Relaxed structures: HfNI on SnSe2

In the stack, the two sheets are strained by up to about 3% to share a cell.

The stack (Hf14I14N14Se14Sn7), relaxed in r2SCAN+rVV10:
63
Lattice="9.9315 0 0 4.9658 8.601 0 0 0 27.7631" pbc="T T F"
Se 4.258 0.82 6.979
Se 10.64 2.049 6.976
Se 7.094 3.278 6.979
Se 3.546 4.503 6.977
Se 9.934 5.734 6.974
Se 6.385 6.963 6.976
Se 12.769 8.191 6.977
Sn -0.001 0.001 8.575
Sn 6.384 1.229 8.582
Sn 2.839 2.459 8.58
Sn 9.224 3.687 8.58
Sn 5.675 4.913 8.579
Sn 12.057 6.144 8.579
Sn 8.514 7.37 8.578
Se 2.124 0.416 10.176
Se 8.507 1.634 10.182
Se 4.968 2.867 10.19
Se 11.348 4.096 10.188
Se 7.809 5.329 10.183
Se 4.261 6.548 10.176
Se 10.641 7.78 10.187
I 5.986 0.991 13.869
I 9.539 2.221 13.878
I 3.148 3.447 13.87
I 6.689 4.672 13.876
I 10.24 5.903 13.869
I 13.784 7.14 13.888
I 7.407 8.354 13.888
Hf 8.113 0.58 16.057
Hf 1.729 1.809 16.057
Hf 5.276 3.037 16.055
Hf 8.823 4.266 16.057
Hf 12.369 5.495 16.058
Hf 5.985 6.723 16.059
Hf 9.532 7.951 16.056
N 0.31 0.171 16.443
N 3.858 1.4 16.442
N 7.404 2.627 16.441
N 10.951 3.858 16.443
N 4.565 5.084 16.442
N 8.114 6.312 16.443
N 11.658 7.542 16.443
N 8.113 0.579 18.165
N 1.729 1.808 18.165
N 5.276 3.037 18.164
N 8.823 4.265 18.165
N 12.37 5.495 18.166
N 5.985 6.723 18.165
N 9.531 7.952 18.165
Hf 0.31 0.17 18.55
Hf 3.857 1.399 18.55
Hf 7.404 2.627 18.549
Hf 4.566 5.084 18.55
Hf 10.951 3.856 18.55
Hf 8.113 6.313 18.55
Hf 11.66 7.542 18.55
I 5.985 0.989 20.728
I 9.532 2.218 20.729
I 3.148 3.446 20.728
I 6.695 4.675 20.728
I 10.242 5.904 20.729
I 13.789 7.133 20.728
I 7.404 8.361 20.729
